Relaxed structures from a DFT study of CoBr2 (P-3m1)

They can include metastable forms and reference structures, such as a clean host or a free molecule. Learned potentials proposed many of the starting structures, and made any amorphous part.

A crystal (CoBr2, net moment 6 μB), relaxed in rev-vdW-DF2:
{"group": "P-3m1", "cell": {"a": 3.705, "c": 6.117}, "sites": [["Br", "2d", "1/3", "2/3", 0.2344], ["Co", "1a", 0, 0, 0]]}
